Relaxed crystal structures

HfTe (P4/nmm), relaxed in rev-vdW-DF2:
{"group": "P4/nmm", "origin": 2, "cell": {"a": 3.71, "c": 7.07}, "sites": [["Hf", "2c", 0.25, 0.25, 0.1219], ["Te", "2c", 0.25, 0.25, 0.6912]]}

HfS2 (P-3m1), relaxed in rev-vdW-DF2:
{"group": "P-3m1", "cell": {"a": 3.619, "c": 5.845}, "sites": [["Hf", "1a", 0, 0, 0], ["S", "2d", "1/3", "2/3", 0.2488]]}

Sn2Te3 (R-3m), relaxed in rev-vdW-DF2:
{"group": "R-3m", "cell": {"a": 4.312, "c": 29.5}, "sites": [["Sn", "6c", 0, 0, 0.3997], ["Te", "3a", 0, 0, 0], ["Te", "6c", 0, 0, 0.2098]]}

KCl5 (Cm), relaxed in rev-vdW-DF2:
{"group": "Cm", "cell": {"a": 7.74, "b": 5.941, "c": 8.571, "beta": 114.71}, "sites": [["K", "2a", 0, 0, 0], ["Cl", "2a", 0.0292, 0, 0.6305], ["Cl", "2a", 0.2609, 0, 0.4092], ["Cl", "2a", 0.316, 0, 0.8346], ["Cl", "2a", 0.4454, 0, 0.291], ["Cl", "2a", 0.6427, 0, 0.0762]]}

KCl5 (P-1), relaxed in rev-vdW-DF2:
{"group": "P-1", "cell": {"a": 7.623, "b": 9.567, "c": 5.684, "alpha": 63.85, "beta": 63.22, "gamma": 74.45}, "sites": [["K", "2i", 0.6528, 0.243, -0.0164], ["Cl", "2i", 1.1099, 0.2161, -0.2141], ["Cl", "2i", 0.3157, 0.5073, -0.186], ["Cl", "2i", 0.4635, 0.1286, 0.6809], ["Cl", "2i", 0.2002, 0.374, 0.2755], ["Cl", "2i", 0.783, 0.0685, 0.5526]]}

Sn3Te4 (R-3m), relaxed in rev-vdW-DF2:
{"group": "R-3m", "cell": {"a": 4.322, "c": 41.5}, "sites": [["Sn", "3a", 0, 0, 0], ["Sn", "6c", 0, 0, 0.4278], ["Te", "6c", 0, 0, 0.1345], ["Te", "6c", 0, 0, 0.2888]]}
